Relaxed point defects in TaFeCo (Imma)

Each is one defect in a periodic cell, named by the atoms that it adds and removes. Nearby atoms may have rearranged, and its site needn't be the most stable one. Unless it was free, the lattice is the bulk crystal's, which may come from another functional.

One interstitial H atom (Co12Fe12HTa12, net moment 42.4 μB), relaxed in r2SCAN with the lattice free:
37
Lattice="-2.4849 7.1371 -3.3487 -0.0026 14.2755 0.004 4.964 14.2725 -6.6977" pbc="T T T"
Fe 2.489 30.926 -10.025
Co 1.237 20.219 -8.367
Co 1.238 24.968 -8.365
Co 1.242 29.723 -8.359
H 3.958 21.696 -8.007
Ta 2.472 27.338 -7.559
Ta 2.494 17.85 -7.541
Ta 2.403 22.638 -7.529
Fe 0.014 16.651 -6.704
Fe 0 19.028 -6.696
Fe -0.001 26.162 -6.694
Fe 4.948 26.155 -6.706
Fe -0.001 28.541 -6.693
Ta 2.48 15.45 -5.853
Ta 2.47 20.213 -5.822
Ta 2.497 24.975 -5.815
Co -1.23 13.069 -5.026
Co 1.245 13.077 -5.024
Co -1.237 17.839 -5.022
Co 1.242 17.84 -5.021
Co 1.238 22.601 -5.022
Ta -0.008 10.713 -4.223
Ta 0.002 15.454 -4.209
Ta 0.003 20.222 -4.202
Fe -2.479 9.507 -3.352
Fe -2.46 11.872 -3.335
Fe -2.44 14.241 -3.299
Fe 2.477 14.268 -3.347
Fe 2.462 16.65 -3.339
Ta 0.052 8.369 -2.532
Ta 0.012 13.075 -2.484
Ta -0.003 17.838 -2.5
Co -1.24 5.826 -1.682
Co -1.238 10.689 -1.668
Co 1.24 15.448 -1.673
Co -1.237 15.472 -1.665
Fe -0.016 14.253 -0.014
